Relaxed surfaces of HfPb2O6 (Pbcn)

Miller indices refer to the conventional cell with roughly a = 14.8 Å, b = 5.9 Å, c = 5.4 Å. A slab's termination, or an adsorbate's site, needn't be the most stable one. Unless it was free, the lattice is the bulk crystal's, which may come from another functional.

A (100) slab (8 Hf, 48 O and 16 Pb atoms), relaxed in r2SCAN+rVV10 with the first 24 atoms held:
72
Lattice="5.3698 0 0 0 11.7174 0 0 0 28.7026" pbc="T T F"
O 0.386 2.332 12.331
O 3.071 3.526 12.331
O 0.386 8.191 12.331
O 3.071 9.385 12.331
O 3.176 0.649 12.598
O 0.491 5.21 12.598
O 3.176 6.507 12.598
O 0.491 11.069 12.598
Pb 1.36 1.064 13.735
Pb 4.045 4.795 13.735
Pb 1.36 6.922 13.735
Pb 4.045 10.654 13.735
O 5.047 0.5 14.968
O 2.362 2.43 15.022
O 5.047 3.429 15.022
O 2.362 5.359 14.968
O 5.047 6.358 14.968
O 2.362 8.289 15.022
O 5.047 9.288 15.022
O 2.362 11.218 14.968
Pb 4.045 1.866 16.255
Pb 1.36 3.993 16.255
Pb 4.045 7.724 16.255
Pb 1.36 9.852 16.255
O 0.242 4.77 7.3
O 0.365 2.574 7.398
O 2.801 6.293 7.545
O 2.483 9.481 7.459
O 1.044 3.751 7.633
O 0.516 10.75 7.555
O 3.08 0.674 7.665
O 1.259 9.561 8.023
Pb 3.916 10.73 8.724
Pb 1.375 1.02 8.752
Pb 3.874 4.786 8.784
Pb 1.372 6.888 8.853
O 4.871 6.616 9.741
O 4.961 0.685 9.879
O 2.178 5.264 10.045
O 2.346 2.422 10.116
O 2.247 11.159 10.082
O 4.975 3.558 10.216
O 2.303 8.225 10.196
O 4.954 9.422 10.176
Hf 4.019 1.919 11.226
Hf 1.316 9.822 11.237
Hf 1.329 3.897 11.295
Hf 4.023 7.836 11.279
O 0.475 2.291 17.412
O 3.161 3.567 17.412
O 0.476 8.15 17.412
O 3.161 9.426 17.411
O 3.106 0.616 17.683
O 0.421 5.243 17.683
O 3.106 6.475 17.683
O 0.421 11.101 17.683
Hf 1.355 1.025 18.738
Hf 4.04 4.834 18.738
Hf 1.355 6.883 18.738
Hf 4.04 10.693 18.738
O 5.066 0.498 19.845
O 2.381 5.361 19.846
O 5.066 6.357 19.846
O 2.381 11.219 19.845
O 2.041 2.306 20.165
O 4.726 3.552 20.165
O 2.041 8.165 20.164
O 4.726 9.411 20.164
Pb 3.913 1.74 21.209
Pb 1.228 4.119 21.208
Pb 3.913 7.599 21.208
Pb 1.228 9.977 21.209

A (310) slab (12 Hf, 72 O and 24 Pb atoms), relaxed in r2SCAN+rVV10:
108
Lattice="5.3698 0 0 0 23.065 0 0 0 25.1837" pbc="T T F"
O 0.332 3.479 7.516
O 0.292 11.106 7.528
O 2.353 15.011 7.516
O 2.393 22.639 7.528
O 2.394 7.237 7.652
O 0.291 18.769 7.652
O 5.056 0.474 8.143
O 2.999 12.006 8.143
Pb 4.13 2.401 8.256
O 3.128 4.406 8.262
O 4.981 8.113 8.255
Pb 4.075 10.067 8.275
Pb 3.925 13.934 8.256
O 4.926 15.939 8.262
O 3.074 19.646 8.255
Pb 3.98 21.599 8.275
Hf 3.916 6.271 8.36
Hf 4.139 17.804 8.36
O 0.397 5.868 9.245
O 2.261 9.582 9.206
O 2.287 17.4 9.245
O 0.424 21.114 9.206
O 2.357 1.977 9.267
Hf 1.354 7.726 9.29
O 0.328 13.51 9.267
Hf 1.331 19.259 9.29
Pb 1.381 0.072 9.403
Pb 1.337 3.967 9.389
Pb 1.304 11.604 9.403
Pb 1.348 15.499 9.389
O 3.084 6.738 10.088
O 4.971 18.271 10.088
O 5.077 2.751 10.165
O 4.928 10.574 10.198
O 2.977 14.284 10.165
O 3.127 22.107 10.198
O 0.526 7.902 11.242
O 2.159 19.435 11.242
O 0.408 0.17 11.338
O 2.367 4.154 11.269
O 2.277 11.702 11.338
O 0.318 15.686 11.269
Pb 4.064 3.031 12.006
O 5.056 5.018 12.021
Pb 4.112 6.915 11.974
Hf 4.024 10.789 12.001
Pb 3.991 14.564 12.006
O 2.999 16.55 12.021
Pb 3.942 18.448 11.974
Hf 4.03 22.322 12.001
O 3.069 1.155 12.123
O 3.212 8.933 12.108
O 4.986 12.688 12.123
O 4.843 20.465 12.108
O 0.527 2.6 13.076
O 0.384 10.377 13.061
O 2.158 14.132 13.076
O 2.301 21.91 13.061
Hf 1.339 0.744 13.182
Pb 1.427 4.617 13.21
O 2.371 6.515 13.163
Pb 1.379 8.501 13.178
Hf 1.345 12.276 13.182
Pb 1.257 16.15 13.21
O 0.314 18.047 13.163
Pb 1.306 20.034 13.178
O 3.093 11.363 13.846
O 4.961 22.895 13.846
O 3.211 3.63 13.941
O 5.052 7.379 13.915
O 4.844 15.163 13.941
O 3.003 18.911 13.915
O 2.243 0.958 14.985
O 2.393 8.781 15.019
O 0.442 12.491 14.985
O 0.292 20.314 15.019
O 0.399 4.794 15.096
O 2.286 16.327 15.096
Pb 4.021 7.566 15.795
Pb 4.066 11.461 15.781
Pb 4.033 19.098 15.795
Pb 3.989 22.993 15.781
Hf 4.039 3.806 15.894
O 3.082 5.665 15.938
O 5.042 9.555 15.916
Hf 4.016 15.339 15.894
O 4.972 17.197 15.938
O 3.013 21.088 15.916
O 4.946 1.951 15.977
O 3.109 13.483 15.977
Hf 1.231 5.261 16.824
Hf 1.454 16.794 16.824
Pb 1.39 1.466 16.909
O 2.296 3.419 16.929
O 0.443 7.126 16.922
Pb 1.445 9.131 16.928
Pb 1.295 12.998 16.909
O 0.389 14.952 16.929
O 2.241 18.659 16.922
Pb 1.24 20.664 16.928
O 2.371 11.059 17.04
O 0.314 22.591 17.04
O 5.079 4.296 17.532
O 2.976 15.828 17.532
O 2.977 0.426 17.655
O 3.017 8.054 17.668
O 5.078 11.959 17.655
O 5.037 19.586 17.668

A (311) slab (16 Hf, 96 O and 32 Pb atoms), relaxed in r2SCAN+rVV10:
144
Lattice="7.9473 0 0 2.9375 19.0817 0 0 0 26.9824" pbc="T T F"
O 6.813 4.823 7.623
O 2.47 11.197 7.601
O 6.027 17.726 7.733
O 3.829 14.026 7.84
O 4.382 1.183 7.868
O 3.537 4.371 7.952
O 7.927 7.663 8.01
O 7.189 10.572 8.066
O 3.008 16.998 8.054
O 8.509 13.738 8.384
O 4.874 7.406 8.52
O 1.269 0.931 8.568
Pb 2.957 2.476 8.622
Pb 8.419 5.734 8.648
Pb 4.13 12.059 8.612
Pb 10.188 15.155 8.614
Hf 6.491 8.836 8.67
O 8.249 16.406 8.744
Hf 7.625 18.452 8.652
O 4.593 9.909 8.834
O 1.044 3.617 8.912
Pb 5.184 5.256 8.908
Pb 8.798 11.59 8.882
Hf 4.491 17.942 8.929
Pb 6.778 14.901 9.11
Pb 7.465 2.126 9.155
Hf 3.174 8.479 9.218
O 5.957 12.92 9.435
O 6.49 0.213 9.521
O 2.237 6.633 9.531
O 5.695 3.145 9.696
O 1.606 9.594 9.796
O 5.118 16.021 9.806
O 2.63 12.465 10.091
O 6.346 18.609 10.13
O 6.954 5.845 10.239
O 6.74 8.886 10.633
O 3.133 2.413 10.76
O 2.419 15.31 10.752
O 3.732 17.859 10.949
O 4.249 5.141 10.964
O 8.078 11.574 10.982
O 3.679 8.158 11.103
O 7.41 14.612 11.164
O 7.914 1.926 11.254
Hf 2.745 6.31 11.632
O 4.886 11.21 11.557
Pb 4.964 3.179 11.741
Pb 8.606 9.529 11.711
Pb 6.451 12.713 11.682
Hf 4.236 15.928 11.689
Pb 10.058 19.013 11.667
O 1.284 4.881 11.76
O 8.524 17.467 11.799
O 8.894 7.426 12.022
O 4.635 13.937 11.987
Pb 3.07 12.405 12.136
O 5.321 1.115 12.229
Pb 1.629 2.828 12.228
Hf 7.407 5.983 12.176
Pb 5.257 9.213 12.177
Hf 8.93 15.503 12.201
Pb 6.704 18.68 12.202
O 2.347 10.413 12.641
O 6.539 4.178 12.743
O 2.093 0.74 12.838
O 5.889 7.175 12.824
O 5.75 16.791 12.753
O 9.41 13.547 12.917
O 7.078 9.951 13.178
O 2.792 16.107 13.176
O 3.454 3.402 13.346
O 3.112 6.453 13.636
O 6.711 12.83 13.806
O 10.372 18.986 13.804
O 4.473 9.115 14.144
O 8.041 15.39 14.066
O 0.677 2.68 14.158
O 7.974 5.677 14.24
O 3.753 12.146 14.229
O 7.156 18.523 14.341
Pb 1.308 0.641 14.805
Hf 7.106 3.872 14.806
Pb 4.936 7.027 14.754
O 9.192 8.739 14.754
Pb 2.799 10.257 14.781
Hf 8.521 13.434 14.782
Pb 6.433 16.531 14.847
O 5.619 2.428 14.96
O 4.868 15 14.996
O 5.282 4.973 15.223
Pb 1.602 6.676 15.241
O 8.926 11.47 15.183
Pb 5.907 0.326 15.271
Pb 7.392 9.923 15.316
Hf 5.268 13.008 15.294
Pb 3.052 16.223 15.301
Hf 3.821 3.545 15.35
O 4.617 17.727 15.426
O 6.599 7.929 15.728
O 10.041 14.325 15.818
O 2.887 1.697 15.88
O 2.317 4.714 16.018
O 5.771 11.077 16.034
O 9.372 17.362 16
O 3.432 7.442 16.222
O 7.084 13.626 16.23
O 7.773 0.969 16.349
O 7.559 4.01 16.744
O 3.157 10.328 16.853
O 6.873 16.471 16.891
O 4.959 0.261 17.187
O 4.386 12.915 17.177
O 8.818 6.71 17.287
O 4.329 3.221 17.452
O 8.023 9.642 17.461
O 3.547 16.016 17.547
Hf 3.392 1.376 17.764
Pb 7.048 7.728 17.828
Pb 2.725 14.036 17.872
Pb 1.382 4.599 18.074
O 5.522 6.238 18.07
Hf 5.012 10.994 18.054
Pb 8.653 17.347 18.1
O 4.911 19.027 18.149
O 9.202 12.531 18.239
Hf 8.022 1.019 18.312
Pb 6.094 4.12 18.334
Hf 1.878 10.484 18.331
Pb 3.608 7.378 18.361
O 5.297 8.924 18.414
Pb 7.263 13.782 18.369
Pb 5.373 16.878 18.37
O 1.691 2.449 18.463
O 8.942 15.198 18.599
O 6.495 11.938 18.928
O 10.262 18.364 18.917
O 6.586 2.192 18.973
O 3.028 5.483 19.031
O 2.184 8.672 19.115
O 5.674 14.91 19.143
O 3.476 11.211 19.25
O 7.7 5.032 19.359
O 7.033 17.739 19.381

A (110) slab (8 Hf, 48 O and 16 Pb atoms), relaxed in r2SCAN+rVV10:
72
Lattice="5.3698 0 0 0 16.0437 0 0 0 25.7344" pbc="T T F"
O 2.97 0.333 7.575
O 5.085 8.355 7.575
O 2.261 3.689 7.695
O 0.424 11.711 7.695
Pb 1.725 1.841 8.212
Pb 0.96 9.863 8.212
O 3.061 6.15 8.428
O 4.994 14.171 8.428
Hf 4.089 7.608 9.145
Hf 3.965 15.63 9.145
O 5.315 3.609 9.2
Pb 1.486 5.061 9.203
O 2.74 11.631 9.2
Pb 1.199 13.083 9.203
O 0.245 0.842 9.28
O 2.44 8.863 9.28
O 0.459 6.806 9.989
O 2.226 14.828 9.989
O 2.872 1.386 10.165
O 5.183 9.408 10.165
Pb 4.181 3.028 10.888
Pb 3.874 11.05 10.888
O 2.467 4.314 10.956
O 0.218 12.335 10.956
Hf 1.24 0.285 11.149
O 3.225 7.317 11.138
Hf 1.444 8.306 11.149
O 4.829 15.339 11.138
O 0.508 2.061 11.822
O 2.177 10.083 11.822
O 5.135 4.72 12.008
O 2.92 12.742 12.008
Pb 4.156 6.403 12.848
O 0.575 7.619 12.818
Pb 3.899 14.425 12.848
O 2.11 15.64 12.818
O 3.26 2.543 12.916
Pb 1.471 3.759 12.887
O 4.795 10.564 12.916
Pb 1.214 11.78 12.887
O 2.45 5.441 13.727
O 0.235 13.463 13.727
O 4.862 0.078 13.912
O 3.193 8.1 13.912
Hf 4.129 1.855 14.586
O 0.541 2.844 14.597
Hf 3.925 9.877 14.586
O 2.144 10.866 14.597
O 5.152 5.848 14.778
Pb 1.496 7.133 14.847
O 2.902 13.87 14.778
Pb 1.189 15.155 14.847
O 2.498 0.753 15.569
O 0.187 8.775 15.569
O 3.144 3.355 15.746
O 4.911 11.377 15.746
O 5.125 1.298 16.455
Pb 4.171 5.1 16.532
O 2.63 6.552 16.535
O 2.93 9.32 16.455
Pb 3.883 13.122 16.532
O 0.055 14.574 16.535
Hf 1.404 2.553 16.589
Hf 1.281 10.575 16.589
O 0.376 4.012 17.306
O 2.309 12.034 17.306
Pb 3.645 0.298 17.522
Pb 4.41 8.32 17.522
O 4.946 6.472 18.039
O 3.109 14.494 18.039
O 2.4 1.807 18.16
O 0.285 9.828 18.16

A (310) slab (12 Hf, 72 O and 24 Pb atoms), relaxed in r2SCAN+rVV10 with the first 44 atoms held:
108
Lattice="5.3698 0 0 0 23.065 0 0 0 27.579" pbc="T T F"
O 3.007 9.884 11.247
O 5.047 21.417 11.247
O 4.879 6.196 11.294
O 3.176 17.728 11.294
O 0.491 3.476 12.491
O 0.322 11.32 12.538
O 2.194 15.008 12.491
O 2.362 22.852 12.538
O 2.299 7.306 12.587
O 0.386 18.839 12.587
Pb 4.045 2.423 13.089
Hf 4.027 6.301 13.138
Pb 4.01 10.092 13.113
Pb 4.01 13.956 13.089
Hf 4.027 17.833 13.138
Pb 4.045 21.624 13.113
O 5.047 0.549 13.185
O 3.007 12.081 13.185
O 3.176 4.464 13.331
O 4.879 15.997 13.331
O 4.984 8.216 13.36
O 3.071 19.749 13.36
O 0.386 5.92 14.219
O 2.194 9.672 14.248
O 2.299 17.452 14.219
O 0.491 21.204 14.248
O 2.362 2.055 14.394
Hf 1.342 7.835 14.441
O 0.322 13.587 14.394
Hf 1.342 19.368 14.441
Pb 1.36 0.18 14.49
Pb 1.36 4.044 14.466
Pb 1.325 11.713 14.49
Pb 1.325 15.577 14.466
O 5.047 2.816 15.041
O 3.071 6.83 14.992
O 3.007 14.349 15.041
O 4.984 18.362 14.992
O 4.879 10.66 15.088
O 3.176 22.193 15.088
O 2.362 4.252 16.332
O 0.491 7.94 16.285
O 0.322 15.784 16.332
O 2.194 19.473 16.285
O 0.275 6.793 8.696
O 2.384 10.693 8.692
O 2.41 18.325 8.696
O 0.301 22.225 8.692
O 2.324 2.884 8.85
O 0.361 14.417 8.85
O 2.964 7.65 9.292
O 5.091 19.182 9.292
O 3.073 0.039 9.429
O 4.929 3.75 9.437
Pb 4.042 5.719 9.383
Pb 3.958 9.563 9.359
O 4.981 11.571 9.429
O 3.126 15.283 9.437
Pb 4.013 17.251 9.383
Pb 4.097 21.095 9.359
Hf 3.859 1.906 9.5
Hf 4.196 13.439 9.5
O 0.327 1.511 10.445
O 2.238 5.219 10.39
O 2.358 13.043 10.445
O 0.447 16.752 10.39
Hf 1.29 3.375 10.512
O 0.32 9.153 10.484
Hf 1.395 14.907 10.512
O 2.365 20.686 10.484
Pb 1.303 7.245 10.616
Pb 1.372 11.153 10.619
Pb 1.382 18.778 10.616
Pb 1.313 22.686 10.619
O 3.009 2.329 11.239
O 5.046 13.861 11.239
O 0.324 0.275 16.34
O 2.361 11.807 16.34
Pb 3.998 2.983 16.96
Pb 4.067 6.891 16.963
Pb 4.057 14.516 16.96
Pb 3.988 18.423 16.963
O 3.012 1.093 17.134
O 5.05 4.983 17.095
Hf 4.08 10.761 17.067
O 5.043 12.625 17.134
O 3.005 16.515 17.095
Hf 3.975 22.294 17.067
O 3.131 8.917 17.19
O 4.923 20.45 17.19
Hf 1.174 0.697 18.079
O 0.388 2.565 18.15
O 0.441 10.386 18.142
Hf 1.511 12.23 18.079
O 2.297 14.097 18.15
O 2.244 21.918 18.142
Pb 1.412 4.573 18.22
Pb 1.328 8.417 18.196
Pb 1.273 16.106 18.22
Pb 1.357 19.95 18.196
O 2.406 6.487 18.287
O 0.279 18.019 18.287
O 3.046 11.252 18.73
O 5.009 22.785 18.73
O 2.986 3.444 18.887
O 5.095 7.344 18.884
O 5.069 14.976 18.887
O 2.96 18.876 18.884

A (311) slab (16 Hf, 96 O and 32 Pb atoms), relaxed in r2SCAN+rVV10:
144
Lattice="7.9473 0 0 2.9375 19.0817 0 0 0 27.8055" pbc="T T F"
O 7.363 0.928 7.402
O 6.789 16.483 8.001
O 8.846 6.295 8.194
O 4.274 12.586 8.309
O 4.817 0.237 8.41
O 3.309 9.787 8.442
O 3.586 15.908 8.369
O 3.994 3.338 8.514
O 8.219 9.441 8.489
O 5.653 6.357 8.746
O 1.481 2.526 8.942
Hf 3.418 1.409 8.975
Pb 8.388 17.386 8.984
O 4.834 19.067 8.966
Hf 7.932 0.983 9.144
Pb 7.44 7.616 9.124
O 9.301 12.475 9.06
Pb 2.992 14.048 9.094
Pb 1.536 4.573 9.244
O 9.004 15.206 9.232
O 5.637 8.988 9.348
Hf 4.853 10.969 9.258
Pb 5.175 16.909 9.322
Pb 5.611 4.303 9.41
Pb 3.91 7.75 9.468
Hf 1.636 10.433 9.472
Pb 7.528 13.755 9.628
O 3.228 5.693 9.875
O 10.079 18.24 9.9
O 6.499 2.332 9.989
O 6.573 11.853 10.024
O 5.7 14.744 10.107
O 7.62 4.995 10.327
O 2.121 8.499 10.366
O 3.478 11.124 10.649
O 6.951 17.444 10.623
O 3.736 1.53 10.918
O 3.143 14.031 11.239
O 7.501 7.787 11.257
O 8.749 10.403 11.411
O 4.23 16.804 11.351
O 0.621 0.779 11.454
O 5.139 4.235 11.485
O 4.469 7.319 11.583
O 1.926 3.88 11.691
O 7.982 13.59 11.72
Pb 5.635 2.094 11.985
Hf 10.693 18.052 11.967
Pb 3.507 5.413 12.098
Hf 1.359 8.52 12.239
Pb 7.216 11.633 12.244
Pb 4.971 14.867 12.163
O 9.237 16.559 12.182
O 5.907 0.028 12.347
O 5.644 10.119 12.267
Pb 2.192 1.787 12.418
Pb 8.003 5.001 12.447
O 1.667 6.5 12.505
Hf 5.999 8.14 12.612
Hf 7.401 17.635 12.556
Pb 3.812 11.342 12.723
O 5.382 12.819 12.717
Pb 9.606 14.539 12.74
O 7.313 3.009 12.942
O 6.552 15.84 13.167
O 5.868 18.838 13.151
O 6.463 6.164 13.326
O 2.84 9.455 13.272
O 2.088 12.406 13.341
O 4.051 2.529 13.438
O 7.786 8.761 13.62
O 3.501 15.074 13.804
O 3.064 18.162 14.001
O 3.79 5.393 14.185
O 7.524 11.626 14.367
O 1.54 1.748 14.464
O 0.788 4.699 14.534
O 5.112 7.991 14.48
O 7.961 17.396 14.638
O 8.645 14.398 14.654
O 4.263 11.145 14.864
O 6.194 1.335 15.089
Pb 7.764 2.812 15.083
Pb 4.907 18.697 15.065
Hf 5.576 6.014 15.194
Hf 7.112 15.601 15.249
O 1.961 7.654 15.301
Pb 3.573 9.154 15.358
Pb 9.383 12.368 15.387
O 5.932 4.035 15.538
O 5.668 14.126 15.458
Pb 4.36 2.521 15.561
Hf 2.269 5.634 15.566
O 5.276 16.677 15.623
Pb 9.542 18.369 15.642
Pb 8.069 8.741 15.708
Pb 5.94 12.061 15.821
Hf 3.819 15.184 15.838
O 3.594 0.564 16.085
O 1.702 10.275 16.114
O 7.107 6.835 16.222
O 6.437 9.92 16.32
O 2.826 3.751 16.395
O 3.008 13.376 16.352
O 4.075 6.367 16.549
O 10.283 16.432 16.454
O 0.485 0.124 16.567
O 7.84 12.624 16.887
O 8.098 3.031 17.157
O 7.562 15.792 17.183
O 1.508 5.655 17.44
O 3.956 9.16 17.479
O 8.813 18.492 17.698
O 5.002 2.301 17.782
O 5.077 11.823 17.816
O 8.348 8.462 17.931
O 4.434 14.996 17.906
Pb 4.048 0.4 18.178
Hf 1.992 3.721 18.333
Pb 7.665 6.404 18.338
Pb 5.965 9.851 18.396
Hf 6.722 3.185 18.548
O 5.938 5.166 18.458
Pb 9.338 16.327 18.483
Pb 2.092 9.581 18.561
O 5.509 18.03 18.573
Pb 0.636 0.106 18.711
O 2.275 1.68 18.746
Pb 4.135 6.538 18.681
Hf 3.643 13.171 18.662
Hf 8.157 12.745 18.831
O 9.679 14.169 18.84
Pb 6.125 15.85 18.822
O 2.147 11.628 18.863
O 5.923 7.797 19.06
O 3.356 4.713 19.316
O 7.581 10.817 19.291
O 8.267 4.367 19.364
O 6.759 13.917 19.395
O 2.979 17.328 19.436
O 7.301 1.569 19.497
O 2.729 7.859 19.611
O 7.724 16.753 19.805
O 4.213 13.226 20.404

A (100) slab (4 Hf, 24 O and 8 Pb atoms), relaxed in r2SCAN+rVV10:
36
Lattice="5.3698 0 0 0 5.8587 0 0 0 29.8816" pbc="T T F"
O 3.046 0.66 7.592
O 0.361 5.199 7.592
Pb 1.368 0.861 8.742
Pb 4.053 4.998 8.742
O 4.965 0.733 9.931
O 2.28 5.125 9.931
O 2.257 2.298 10.118
O 4.942 3.561 10.118
Hf 3.984 1.98 11.213
Hf 1.299 3.879 11.213
O 0.354 2.335 12.301
O 3.039 3.523 12.301
O 3.163 0.66 12.537
O 0.478 5.199 12.537
Pb 1.345 1.047 13.679
Pb 4.03 4.811 13.679
O 5.025 0.513 14.908
O 2.34 5.346 14.908
O 2.34 2.417 14.973
O 5.025 3.442 14.973
Pb 4.03 1.882 16.202
Pb 1.345 3.977 16.202
O 0.478 2.269 17.344
O 3.163 3.589 17.344
O 3.039 0.594 17.581
O 0.354 5.265 17.581
Hf 1.299 0.95 18.668
Hf 3.984 4.909 18.668
O 4.942 0.631 19.764
O 2.257 5.227 19.764
O 2.28 2.196 19.95
O 4.965 3.663 19.95
Pb 4.053 2.069 21.14
Pb 1.368 3.79 21.14
O 0.361 2.269 22.289
O 3.046 3.589 22.289

A (100) slab (16 Hf, 96 O and 32 Pb atoms), relaxed in r2SCAN+rVV10 with the first 84 atoms held:
144
Lattice="5.3698 0 0 0 11.7174 0 0 0 43.6383" pbc="T T F"
Pb 1.36 1.064 13.735
Pb 4.045 4.795 13.735
Pb 1.36 6.922 13.735
Pb 4.045 10.654 13.735
O 5.047 0.5 14.968
O 2.362 2.43 15.022
O 5.047 3.429 15.022
O 2.362 5.359 14.968
O 5.047 6.358 14.968
O 2.362 8.289 15.022
O 5.047 9.288 15.022
O 2.362 11.218 14.968
Pb 4.045 1.866 16.255
Pb 1.36 3.993 16.255
Pb 4.045 7.724 16.255
Pb 1.36 9.852 16.255
O 0.491 2.281 17.392
O 3.176 3.578 17.392
O 0.491 8.14 17.392
O 3.176 9.437 17.392
O 3.071 0.597 17.658
O 0.386 5.262 17.658
O 3.071 6.456 17.658
O 0.386 11.12 17.658
Hf 1.342 1.007 18.729
Hf 4.027 4.852 18.729
Hf 1.342 6.865 18.729
Hf 4.027 10.711 18.729
O 4.984 0.597 19.799
O 2.299 5.262 19.799
O 4.984 6.456 19.799
O 2.299 11.12 19.799
O 2.194 2.281 20.066
O 4.879 3.578 20.066
O 2.194 8.14 20.066
O 4.879 9.437 20.066
Pb 4.01 1.866 21.203
Pb 1.325 3.993 21.203
Pb 4.01 7.724 21.203
Pb 1.325 9.852 21.203
O 0.322 2.43 22.436
O 3.007 3.429 22.436
O 0.322 8.289 22.436
O 3.007 9.288 22.436
O 3.007 0.5 22.49
O 0.322 5.359 22.49
O 3.007 6.358 22.49
O 0.322 11.218 22.49
Pb 1.325 1.064 23.723
Pb 4.01 4.795 23.723
Pb 1.325 6.922 23.723
Pb 4.01 10.654 23.723
O 4.879 0.649 24.86
O 2.194 5.21 24.86
O 4.879 6.507 24.86
O 2.194 11.069 24.86
O 2.299 2.332 25.126
O 4.984 3.526 25.126
O 2.299 8.191 25.126
O 4.984 9.385 25.126
Hf 4.027 1.923 26.197
Hf 1.342 3.936 26.197
Hf 4.027 7.781 26.197
Hf 1.342 9.795 26.197
O 0.386 2.332 27.267
O 3.071 3.526 27.267
O 0.386 8.191 27.267
O 3.071 9.385 27.267
O 3.176 0.649 27.534
O 0.491 5.21 27.534
O 3.176 6.507 27.534
O 0.491 11.069 27.534
Pb 1.36 1.064 28.67
Pb 4.045 4.795 28.67
Pb 1.36 6.922 28.67
Pb 4.045 10.654 28.67
O 5.047 0.5 29.904
O 2.362 5.359 29.904
O 5.047 6.358 29.904
O 2.362 11.218 29.904
O 2.362 2.43 29.958
O 5.047 3.429 29.958
O 2.362 8.289 29.958
O 5.047 9.288 29.958
O 0.23 4.773 7.303
O 0.343 2.577 7.412
O 2.474 9.48 7.449
O 2.791 6.272 7.549
O 0.511 10.754 7.547
O 1.034 3.752 7.63
O 3.075 0.674 7.659
O 1.252 9.561 8.012
Pb 1.371 1.02 8.747
Pb 3.909 10.728 8.716
Pb 3.867 4.773 8.791
Pb 1.369 6.875 8.859
O 4.861 6.615 9.728
O 4.958 0.681 9.867
O 2.346 2.431 10.106
O 2.177 5.259 10.064
O 2.246 11.163 10.085
O 4.976 3.563 10.232
O 2.298 8.234 10.179
O 4.95 9.432 10.174
Hf 4.016 1.909 11.215
Hf 1.313 9.823 11.237
Hf 1.332 3.885 11.309
Hf 4.02 7.84 11.264
O 0.381 2.293 12.312
O 0.386 8.172 12.305
O 3.06 9.374 12.336
O 3.076 3.493 12.359
O 3.186 0.667 12.603
O 0.489 5.216 12.598
O 3.194 6.524 12.588
O 0.484 11.06 12.612
Pb 4.046 1.867 31.189
Pb 1.361 3.992 31.189
Pb 4.046 7.726 31.189
Pb 1.361 9.85 31.189
O 0.477 2.291 32.346
O 3.162 3.568 32.346
O 0.477 8.15 32.346
O 3.162 9.426 32.346
O 3.108 0.617 32.617
O 0.423 5.242 32.617
O 3.108 6.475 32.617
O 0.423 11.101 32.617
Hf 1.357 1.024 33.672
Hf 4.042 4.835 33.672
Hf 1.357 6.883 33.672
Hf 4.042 10.693 33.672
O 5.068 0.498 34.78
O 2.383 5.361 34.78
O 5.068 6.357 34.78
O 2.383 11.219 34.78
O 2.042 2.306 35.098
O 4.727 3.552 35.098
O 2.042 8.165 35.098
O 4.727 9.411 35.098
Pb 3.915 1.74 36.142
Pb 1.23 4.118 36.142
Pb 3.915 7.599 36.142
Pb 1.23 9.977 36.142
